Relaxed structures from a DFT study of these cases:
- SnCl4 adsorbed on Si(100)-(2×1), with one H on each dimer atom
- the reaction Si-H* + SnCl4 → Si-Cl* + SnHCl3 on Si(100)-(2×1), with one H on each dimer atom
- the reaction SnCl4 → SnCl3* + Cl* (opening one of the surface's Si-Si bonds) on Si(100)-(2×1), with one H on each dimer atom
- the reaction SnCl4 → SnCl3* + Cl* on Si(100)-(2×1), with one H on each dimer atom
- the reaction Si-H* + SnCl4 → Si-SnCl3* + HCl on Si(100)-(2×1), with one H on each dimer atom

They can include metastable forms and reference structures, such as a clean host or a free molecule. Learned potentials proposed many of the starting structures, and made any amorphous part.

A slab (Cl4H24Si56Sn), relaxed in r2SCAN+rVV10 with the first 32 atoms held:
85
Lattice="10.8715 0 0 0 10.8715 0 0 0 30" pbc="T T F"
H 0.806 0.806 6.006
H 6.239 0.804 6
H 1.912 1.912 6.006
H 7.35 1.914 6
H 3.524 3.524 6.006
H 8.957 3.522 6
H 4.63 4.63 6.006
H 10.068 4.632 6
H 0.804 6.239 6
H 6.242 6.242 6.006
H 7.348 7.348 6.006
H 1.914 7.35 6
H 3.522 8.957 6
H 8.959 8.959 6.006
H 4.632 10.068 6
H 10.066 10.066 6.006
Si 0 0 6.928
Si 5.436 0 6.928
Si 2.718 2.718 6.928
Si 8.154 2.718 6.928
Si 0 5.436 6.928
Si 5.436 5.436 6.928
Si 2.718 8.154 6.928
Si 8.154 8.154 6.928
Si 4.077 1.359 8.287
Si 9.513 1.359 8.287
Si 1.359 4.077 8.287
Si 6.795 4.077 8.287
Si 4.077 6.795 8.287
Si 9.513 6.795 8.287
Si 1.359 9.513 8.287
Si 6.795 9.513 8.287
Si 8.133 0.022 9.643
Si 5.457 2.697 9.643
Si 10.849 2.742 9.643
Si 8.178 5.414 9.643
Si 2.693 5.461 9.644
Si 0.025 8.129 9.644
Si 5.412 8.176 9.643
Si 2.74 10.848 9.644
Si 1.359 1.359 10.918
Si 4.074 4.08 10.918
Si 6.795 6.795 10.917
Si 9.515 9.51 10.917
Si 6.795 1.359 11.079
Si 9.519 4.083 11.083
Si 1.359 6.795 11.09
Si 4.071 9.507 11.084
Si 2.714 2.722 12.233
Si 5.432 5.439 12.233
Si 8.157 8.15 12.233
Si 0.004 10.868 12.233
Si 8.158 2.722 12.472
Si 0.004 5.439 12.497
Si 2.714 8.15 12.497
Si 5.432 10.868 12.472
Si 9.588 1.289 13.71
Si 4.001 1.43 13.711
Si 1.436 3.999 13.74
Si 6.724 4.153 13.711
Si 4.155 6.717 13.739
Si 9.435 6.873 13.739
Si 6.865 9.437 13.71
Si 1.281 9.59 13.739
Si 2.215 0.515 14.941
Si 0.504 2.202 14.941
Si 4.951 3.203 14.928
Si 3.254 4.9 14.938
Si 7.639 5.939 14.941
Si 5.951 7.65 14.941
Si 10.335 8.69 14.939
Si 8.639 10.387 14.927
H 2.601 0.171 16.34
H 0.118 2.545 16.34
H 5.326 2.828 16.323
H 7.983 5.554 16.34
H 5.608 8.036 16.34
H 8.263 10.763 16.322
H 2.927 5.228 16.357
H 10.662 8.363 16.358
Cl 10.865 5.432 17.184
Cl 2.719 8.166 17.183
Sn 1.373 6.783 18.435
Cl 2.717 5.444 19.731
Cl 0.056 8.096 19.783

A slab (Cl4H24Si56Sn), relaxed in r2SCAN+rVV10 with the first 32 atoms held:
85
Lattice="10.8715 0 0 0 10.8715 0 0 0 30" pbc="T T F"
H 0.806 0.806 6.006
H 6.239 0.804 6
H 1.912 1.912 6.006
H 7.35 1.914 6
H 3.524 3.524 6.006
H 8.957 3.522 6
H 4.63 4.63 6.006
H 10.068 4.632 6
H 0.804 6.239 6
H 6.242 6.242 6.006
H 7.348 7.348 6.006
H 1.914 7.35 6
H 3.522 8.957 6
H 8.959 8.959 6.006
H 4.632 10.068 6
H 10.066 10.066 6.006
Si 0 0 6.928
Si 5.436 0 6.928
Si 2.718 2.718 6.928
Si 8.154 2.718 6.928
Si 0 5.436 6.928
Si 5.436 5.436 6.928
Si 2.718 8.154 6.928
Si 8.154 8.154 6.928
Si 4.077 1.359 8.287
Si 9.513 1.359 8.287
Si 1.359 4.077 8.287
Si 6.795 4.077 8.287
Si 4.077 6.795 8.287
Si 9.513 6.795 8.287
Si 1.359 9.513 8.287
Si 6.795 9.513 8.287
Si 8.131 0.019 9.643
Si 0.003 2.732 9.635
Si 5.459 2.692 9.647
Si 8.15 5.426 9.638
Si 2.692 5.462 9.648
Si 0.026 8.128 9.645
Si 5.417 8.165 9.647
Si 2.737 10.864 9.647
Si 4.074 4.076 10.921
Si 9.512 9.507 10.916
Si 1.388 1.384 10.961
Si 9.517 4.08 11.009
Si 6.764 6.776 10.964
Si 6.792 1.35 11.084
Si 1.363 6.799 11.095
Si 4.079 9.517 11.057
Si 8.147 8.15 12.239
Si 0.012 10.867 12.223
Si 2.759 2.757 12.307
Si 5.395 5.392 12.301
Si 8.207 2.719 12.41
Si 10.821 5.431 12.435
Si 2.737 8.18 12.478
Si 5.422 10.852 12.482
Si 9.586 1.272 13.691
Si 1.34 3.997 13.706
Si 6.816 4.137 13.679
Si 9.438 6.876 13.724
Si 6.864 9.424 13.734
Si 1.292 9.605 13.726
Si 4.011 1.412 13.776
Si 4.158 6.756 13.77
Si 10.367 8.675 14.934
Si 8.661 10.366 14.929
Si 2.191 0.514 14.993
Si 0.46 2.201 14.958
Si 5.658 2.59 14.986
Si 2.448 5.643 14.953
Si 7.678 5.925 14.965
Si 5.973 7.634 14.993
H 1.412 6.718 15.076
H 6.624 1.547 15.43
H 0.013 2.603 16.319
H 8.074 5.525 16.343
H 10.73 8.322 16.333
H 8.305 10.753 16.324
H 2.55 0.111 16.381
H 5.601 8.017 16.385
Cl 5.134 3.563 16.747
Sn 2.315 5.121 17.483
Cl 0.183 5.926 18.058
Cl 2.18 2.955 18.343
Cl 3.818 6.264 18.847

A slab (Cl4H24Si56Sn), relaxed in r2SCAN+rVV10 with the first 32 atoms held:
85
Lattice="10.8715 0 0 0 10.8715 0 0 0 30" pbc="T T F"
H 0.806 0.806 6.006
H 6.239 0.804 6
H 1.912 1.912 6.006
H 7.35 1.914 6
H 3.524 3.524 6.006
H 8.957 3.522 6
H 4.63 4.63 6.006
H 10.068 4.632 6
H 0.804 6.239 6
H 6.242 6.242 6.006
H 7.348 7.348 6.006
H 1.914 7.35 6
H 3.522 8.957 6
H 8.959 8.959 6.006
H 4.632 10.068 6
H 10.066 10.066 6.006
Si 0 0 6.928
Si 5.436 0 6.928
Si 2.718 2.718 6.928
Si 8.154 2.718 6.928
Si 0 5.436 6.928
Si 5.436 5.436 6.928
Si 2.718 8.154 6.928
Si 8.154 8.154 6.928
Si 4.077 1.359 8.287
Si 9.513 1.359 8.287
Si 1.359 4.077 8.287
Si 6.795 4.077 8.287
Si 4.077 6.795 8.287
Si 9.513 6.795 8.287
Si 1.359 9.513 8.287
Si 6.795 9.513 8.287
Si 8.13 0.023 9.643
Si 5.458 2.694 9.643
Si 10.85 2.74 9.644
Si 8.175 5.415 9.643
Si 2.696 5.46 9.643
Si 0.024 8.131 9.644
Si 5.411 8.179 9.644
Si 2.743 10.847 9.644
Si 1.361 1.357 10.918
Si 4.077 4.077 10.917
Si 6.792 6.797 10.918
Si 9.512 9.512 10.917
Si 6.79 1.353 11.084
Si 9.512 4.077 11.079
Si 1.365 6.8 11.083
Si 4.077 9.513 11.089
Si 2.721 2.716 12.233
Si 5.432 5.439 12.233
Si 8.15 8.157 12.234
Si 0.003 10.868 12.233
Si 8.15 2.714 12.473
Si 0.004 5.439 12.473
Si 2.722 8.156 12.496
Si 5.434 10.868 12.496
Si 9.584 1.283 13.712
Si 4.002 1.438 13.737
Si 1.435 4.006 13.713
Si 6.719 4.148 13.712
Si 4.155 6.718 13.739
Si 9.442 6.871 13.712
Si 6.872 9.434 13.74
Si 1.28 9.588 13.737
Si 2.185 0.533 14.931
Si 0.488 2.23 14.93
Si 4.932 3.234 14.943
Si 3.221 4.923 14.942
Si 7.667 5.923 14.928
Si 5.97 7.62 14.943
Si 10.356 8.658 14.943
Si 8.667 10.368 14.942
H 2.517 0.2 16.347
H 0.116 2.602 16.327
H 5.317 2.887 16.341
H 2.835 5.27 16.341
H 8.043 5.546 16.323
H 10.703 8.274 16.342
H 8.32 10.755 16.34
H 5.639 7.949 16.358
Cl 2.72 8.15 17.24
Cl 5.441 10.869 17.236
Sn 3.921 9.671 18.48
Cl 2.473 0.251 19.516
Cl 5.093 8.501 20.073

A slab (Cl4H24Si56Sn), relaxed in r2SCAN+rVV10 with the first 32 atoms held:
85
Lattice="10.8715 0 0 0 10.8715 0 0 0 30" pbc="T T F"
H 0.806 0.806 6.006
H 6.239 0.804 6
H 1.912 1.912 6.006
H 7.35 1.914 6
H 3.524 3.524 6.006
H 8.957 3.522 6
H 4.63 4.63 6.006
H 10.068 4.632 6
H 0.804 6.239 6
H 6.242 6.242 6.006
H 7.348 7.348 6.006
H 1.914 7.35 6
H 3.522 8.957 6
H 8.959 8.959 6.006
H 4.632 10.068 6
H 10.066 10.066 6.006
Si 0 0 6.928
Si 5.436 0 6.928
Si 2.718 2.718 6.928
Si 8.154 2.718 6.928
Si 0 5.436 6.928
Si 5.436 5.436 6.928
Si 2.718 8.154 6.928
Si 8.154 8.154 6.928
Si 4.077 1.359 8.287
Si 9.513 1.359 8.287
Si 1.359 4.077 8.287
Si 6.795 4.077 8.287
Si 4.077 6.795 8.287
Si 9.513 6.795 8.287
Si 1.359 9.513 8.287
Si 6.795 9.513 8.287
Si 2.731 0 9.642
Si 8.134 0.022 9.643
Si 5.461 2.694 9.647
Si 10.867 2.735 9.641
Si 8.157 5.42 9.644
Si 2.692 5.463 9.648
Si 0.027 8.128 9.646
Si 5.42 8.155 9.638
Si 4.076 4.079 10.922
Si 9.517 9.511 10.916
Si 1.383 1.39 10.963
Si 9.515 4.078 11.037
Si 6.766 6.769 10.962
Si 4.075 9.509 11.025
Si 6.8 1.358 11.083
Si 1.359 6.794 11.097
Si 0.008 0.005 12.232
Si 8.152 8.145 12.227
Si 2.759 2.762 12.305
Si 5.395 5.395 12.307
Si 5.428 10.829 12.433
Si 8.19 2.73 12.45
Si 10.838 5.422 12.465
Si 2.73 8.194 12.455
Si 9.597 1.285 13.715
Si 4.013 1.363 13.71
Si 6.775 4.142 13.734
Si 4.156 6.791 13.739
Si 9.427 6.868 13.724
Si 6.875 9.434 13.705
Si 1.284 9.597 13.724
Si 1.379 4.001 13.756
Si 10.354 8.668 14.929
Si 8.659 10.367 14.924
Si 2.215 0.494 14.976
Si 0.496 2.19 14.982
Si 5.627 2.505 14.962
Si 2.484 5.688 14.972
Si 7.653 5.949 14.982
Si 5.962 7.673 14.973
H 1.423 6.741 15.075
H 6.655 1.494 15.339
H 5.58 8.094 16.348
H 10.709 8.307 16.327
H 8.287 10.733 16.32
H 2.603 0.106 16.361
H 0.09 2.566 16.364
H 8.046 5.572 16.369
Cl 4.875 3.142 16.784
Sn 2.754 5.566 17.55
Cl 1.376 7.25 18.417
Cl 4.805 6.11 18.52
Cl 1.969 3.655 18.632

A slab (Cl4H24Si56Sn), relaxed in r2SCAN+rVV10 with the first 32 atoms held:
85
Lattice="10.8715 0 0 0 10.8715 0 0 0 30" pbc="T T F"
H 0.806 0.806 6.006
H 6.239 0.804 6
H 1.912 1.912 6.006
H 7.35 1.914 6
H 3.524 3.524 6.006
H 8.957 3.522 6
H 4.63 4.63 6.006
H 10.068 4.632 6
H 0.804 6.239 6
H 6.242 6.242 6.006
H 7.348 7.348 6.006
H 1.914 7.35 6
H 3.522 8.957 6
H 8.959 8.959 6.006
H 4.632 10.068 6
H 10.066 10.066 6.006
Si 0 0 6.928
Si 5.436 0 6.928
Si 2.718 2.718 6.928
Si 8.154 2.718 6.928
Si 0 5.436 6.928
Si 5.436 5.436 6.928
Si 2.718 8.154 6.928
Si 8.154 8.154 6.928
Si 4.077 1.359 8.287
Si 9.513 1.359 8.287
Si 1.359 4.077 8.287
Si 6.795 4.077 8.287
Si 4.077 6.795 8.287
Si 9.513 6.795 8.287
Si 1.359 9.513 8.287
Si 6.795 9.513 8.287
Si 8.131 0.024 9.644
Si 5.459 2.696 9.643
Si 10.847 2.742 9.644
Si 8.179 5.411 9.644
Si 2.694 5.459 9.644
Si 0.023 8.13 9.643
Si 5.414 8.176 9.644
Si 2.74 10.85 9.644
Si 1.357 1.361 10.918
Si 4.077 4.077 10.917
Si 6.797 6.792 10.918
Si 9.512 9.512 10.917
Si 6.798 1.364 11.083
Si 9.513 4.077 11.088
Si 1.354 6.791 11.083
Si 4.077 9.512 11.081
Si 10.869 0.001 12.233
Si 2.716 2.721 12.233
Si 5.439 5.432 12.234
Si 8.157 8.15 12.234
Si 5.439 0.003 12.476
Si 8.155 2.721 12.493
Si 10.869 5.435 12.494
Si 2.715 8.15 12.476
Si 9.585 1.279 13.733
Si 4.005 1.435 13.716
Si 1.439 4.004 13.734
Si 6.719 4.155 13.738
Si 4.149 6.718 13.714
Si 9.434 6.871 13.738
Si 6.871 9.441 13.714
Si 1.283 9.584 13.716
Si 2.227 0.491 14.933
Si 0.528 2.19 14.924
Si 4.925 3.221 14.944
Si 3.233 4.931 14.945
Si 7.624 5.965 14.945
Si 5.926 7.663 14.93
Si 10.368 8.665 14.944
Si 8.659 10.356 14.944
H 2.596 0.121 16.331
H 0.184 2.532 16.335
H 5.278 2.836 16.341
H 2.882 5.315 16.342
H 5.548 8.041 16.324
H 10.753 8.312 16.341
H 8.274 10.709 16.341
H 7.96 5.628 16.356
Cl 8.158 2.733 17.332
Cl 10.863 5.44 17.323
Sn 9.787 3.815 18.546
Cl 0.436 2.301 19.365
Cl 8.755 4.853 20.318

A slab (Cl4H24Si56Sn), relaxed in r2SCAN+rVV10 with the first 32 atoms held:
85
Lattice="10.8715 0 0 0 10.8715 0 0 0 30" pbc="T T F"
H 0.806 0.806 6.006
H 6.239 0.804 6
H 1.912 1.912 6.006
H 7.35 1.914 6
H 3.524 3.524 6.006
H 8.957 3.522 6
H 4.63 4.63 6.006
H 10.068 4.632 6
H 0.804 6.239 6
H 6.242 6.242 6.006
H 7.348 7.348 6.006
H 1.914 7.35 6
H 3.522 8.957 6
H 8.959 8.959 6.006
H 4.632 10.068 6
H 10.066 10.066 6.006
Si 0 0 6.928
Si 5.436 0 6.928
Si 2.718 2.718 6.928
Si 8.154 2.718 6.928
Si 0 5.436 6.928
Si 5.436 5.436 6.928
Si 2.718 8.154 6.928
Si 8.154 8.154 6.928
Si 4.077 1.359 8.287
Si 9.513 1.359 8.287
Si 1.359 4.077 8.287
Si 6.795 4.077 8.287
Si 4.077 6.795 8.287
Si 9.513 6.795 8.287
Si 1.359 9.513 8.287
Si 6.795 9.513 8.287
Si 8.134 0.022 9.645
Si 5.46 2.695 9.644
Si 10.849 2.74 9.644
Si 8.176 5.413 9.644
Si 2.695 5.462 9.643
Si 0.025 8.13 9.645
Si 5.411 8.177 9.643
Si 2.74 10.847 9.645
Si 1.356 1.355 10.921
Si 4.078 4.081 10.918
Si 6.79 6.793 10.916
Si 9.516 9.514 10.922
Si 6.797 1.359 11.085
Si 9.513 4.074 11.083
Si 1.362 6.799 11.088
Si 4.074 9.51 11.087
Si 2.717 2.722 12.227
Si 5.435 5.438 12.242
Si 8.15 8.153 12.228
Si 0.005 10.869 12.248
Si 8.156 2.717 12.489
Si 0.002 5.434 12.481
Si 2.719 8.153 12.5
Si 5.435 10.87 12.481
Si 9.59 1.281 13.736
Si 4.002 1.437 13.713
Si 1.436 4.001 13.724
Si 6.721 4.153 13.729
Si 4.153 6.718 13.746
Si 9.433 6.866 13.714
Si 6.87 9.433 13.723
Si 1.29 9.591 13.752
Si 4.931 3.217 14.943
Si 7.653 5.941 14.948
Si 10.348 8.661 14.93
Si 8.649 10.366 14.95
Si 2.22 0.525 14.952
Si 0.508 2.217 14.951
Si 3.227 4.916 14.952
Si 5.953 7.645 14.953
H 2.636 0.187 16.342
H 0.133 2.603 16.344
H 5.305 2.833 16.337
H 8.037 5.565 16.342
H 10.688 8.241 16.322
H 8.26 10.731 16.342
H 2.847 5.262 16.352
H 5.599 8.028 16.351
Cl 2.747 8.148 17.393
Cl 0.09 10.751 18.226
Sn 1.1 8.785 18.871
Cl 10.412 7.112 19.102
Cl 2.094 9.145 20.912

A slab (Cl3H23Si56Sn), relaxed in r2SCAN+rVV10 with the first 32 atoms held:
83
Lattice="10.8715 0 0 0 10.8715 0 0 0 30" pbc="T T F"
H 0.806 0.806 6.005
H 6.239 0.804 6
H 1.912 1.912 6.005
H 7.35 1.914 6
H 3.524 3.524 6.005
H 8.957 3.522 6
H 4.63 4.63 6.005
H 10.068 4.632 6
H 0.804 6.239 6
H 6.242 6.242 6.005
H 7.348 7.348 6.005
H 1.914 7.35 6
H 3.522 8.957 6
H 8.959 8.959 6.005
H 4.632 10.068 6
H 10.066 10.066 6.005
Si 0 0 6.928
Si 5.436 0 6.928
Si 2.718 2.718 6.928
Si 8.154 2.718 6.928
Si 0 5.436 6.928
Si 5.436 5.436 6.928
Si 2.718 8.154 6.928
Si 8.154 8.154 6.928
Si 4.077 1.359 8.287
Si 9.513 1.359 8.287
Si 1.359 4.077 8.287
Si 6.795 4.077 8.287
Si 4.077 6.795 8.287
Si 9.513 6.795 8.287
Si 1.359 9.513 8.287
Si 6.795 9.513 8.287
Si 8.129 0.024 9.643
Si 5.457 2.697 9.645
Si 10.849 2.741 9.64
Si 8.178 5.412 9.645
Si 2.695 5.458 9.644
Si 0.024 8.13 9.644
Si 5.412 8.176 9.64
Si 2.742 10.847 9.644
Si 1.363 1.366 10.915
Si 4.075 4.079 10.921
Si 6.788 6.791 10.915
Si 9.513 9.512 10.916
Si 6.794 1.359 11.084
Si 9.516 4.075 11.084
Si 1.36 6.793 11.085
Si 4.079 9.509 11.083
Si 10.87 0.007 12.225
Si 2.714 2.723 12.239
Si 5.43 5.44 12.239
Si 8.147 8.155 12.226
Si 5.434 -0.001 12.483
Si 8.154 2.72 12.483
Si 0.012 5.425 12.486
Si 2.728 8.142 12.486
Si 9.596 1.291 13.725
Si 4 1.435 13.72
Si 1.442 4.001 13.747
Si 6.718 4.153 13.721
Si 4.152 6.712 13.747
Si 9.415 6.841 13.704
Si 6.862 9.429 13.725
Si 1.312 9.61 13.703
Si 10.338 8.686 14.829
Si 4.94 3.213 14.941
Si 8.64 10.385 14.942
Si 2.212 0.521 14.954
Si 0.505 2.214 14.958
Si 3.24 4.913 14.966
Si 7.632 5.941 14.954
Si 5.939 7.648 14.958
H 2.587 0.143 16.344
H 5.327 2.827 16.329
H 8.01 5.566 16.344
H 0.118 2.566 16.353
H 2.891 5.261 16.367
H 5.588 8.035 16.353
H 8.309 10.717 16.357
Sn 0.292 7.863 17.126
Cl 0.016 5.543 17.357
Cl 2.614 8.136 17.353
Cl 10.241 8.793 19.05

A slab (Cl4H24Si56Sn), relaxed in r2SCAN+rVV10 with the first 32 atoms held:
85
Lattice="10.8715 0 0 0 10.8715 0 0 0 30" pbc="T T F"
H 0.806 0.806 6.005
H 6.239 0.804 6
H 1.912 1.912 6.005
H 7.35 1.914 6
H 3.524 3.524 6.005
H 8.957 3.522 6
H 4.63 4.63 6.005
H 10.068 4.632 6
H 0.804 6.239 6
H 6.242 6.242 6.005
H 7.348 7.348 6.005
H 1.914 7.35 6
H 3.522 8.957 6
H 8.959 8.959 6.005
H 4.632 10.068 6
H 10.066 10.066 6.005
Si 0 0 6.928
Si 5.436 0 6.928
Si 2.718 2.718 6.928
Si 8.154 2.718 6.928
Si 0 5.436 6.928
Si 5.436 5.436 6.928
Si 2.718 8.154 6.928
Si 8.154 8.154 6.928
Si 4.077 1.359 8.287
Si 9.513 1.359 8.287
Si 1.359 4.077 8.287
Si 6.795 4.077 8.287
Si 4.077 6.795 8.287
Si 9.513 6.795 8.287
Si 1.359 9.513 8.287
Si 6.795 9.513 8.287
Si 2.731 0 9.641
Si 8.135 0.019 9.644
Si 5.462 2.692 9.648
Si 10.867 2.735 9.64
Si 8.154 5.423 9.641
Si 2.691 5.463 9.647
Si 0.026 8.128 9.649
Si 5.419 8.159 9.64
Si 4.075 4.079 10.917
Si 9.516 9.51 10.924
Si 1.381 1.387 10.961
Si 9.51 4.078 11.029
Si 6.767 6.774 10.961
Si 4.076 9.516 11.029
Si 6.801 1.353 11.084
Si 1.36 6.794 11.098
Si 0.011 0.004 12.238
Si 8.151 8.143 12.238
Si 2.76 2.757 12.299
Si 5.397 5.394 12.298
Si 8.195 2.722 12.445
Si 5.432 10.831 12.445
Si 10.828 5.419 12.454
Si 2.735 8.197 12.454
Si 9.596 1.283 13.722
Si 4.019 1.373 13.715
Si 1.361 3.988 13.734
Si 6.781 4.135 13.715
Si 4.166 6.793 13.734
Si 9.43 6.865 13.73
Si 6.872 9.43 13.722
Si 1.289 9.596 13.73
H 1.378 6.777 14.812
Si 2.44 5.714 14.896
Si 10.359 8.668 14.935
Si 8.659 10.367 14.933
Si 2.221 0.497 14.972
Si 0.501 2.187 14.982
Si 5.566 2.589 14.986
Si 7.657 5.933 14.972
Si 5.967 7.653 14.982
H 6.535 1.62 15.571
H 10.715 8.312 16.334
H 8.286 10.74 16.327
H 2.608 0.127 16.361
H 0.12 2.573 16.37
H 8.026 5.545 16.361
H 5.581 8.034 16.37
Cl 4.66 3.494 16.622
Sn 2.194 5.955 17.446
Cl 10.773 5.593 17.809
Cl 2.562 8.245 17.818
Cl 3.199 4.939 19.273
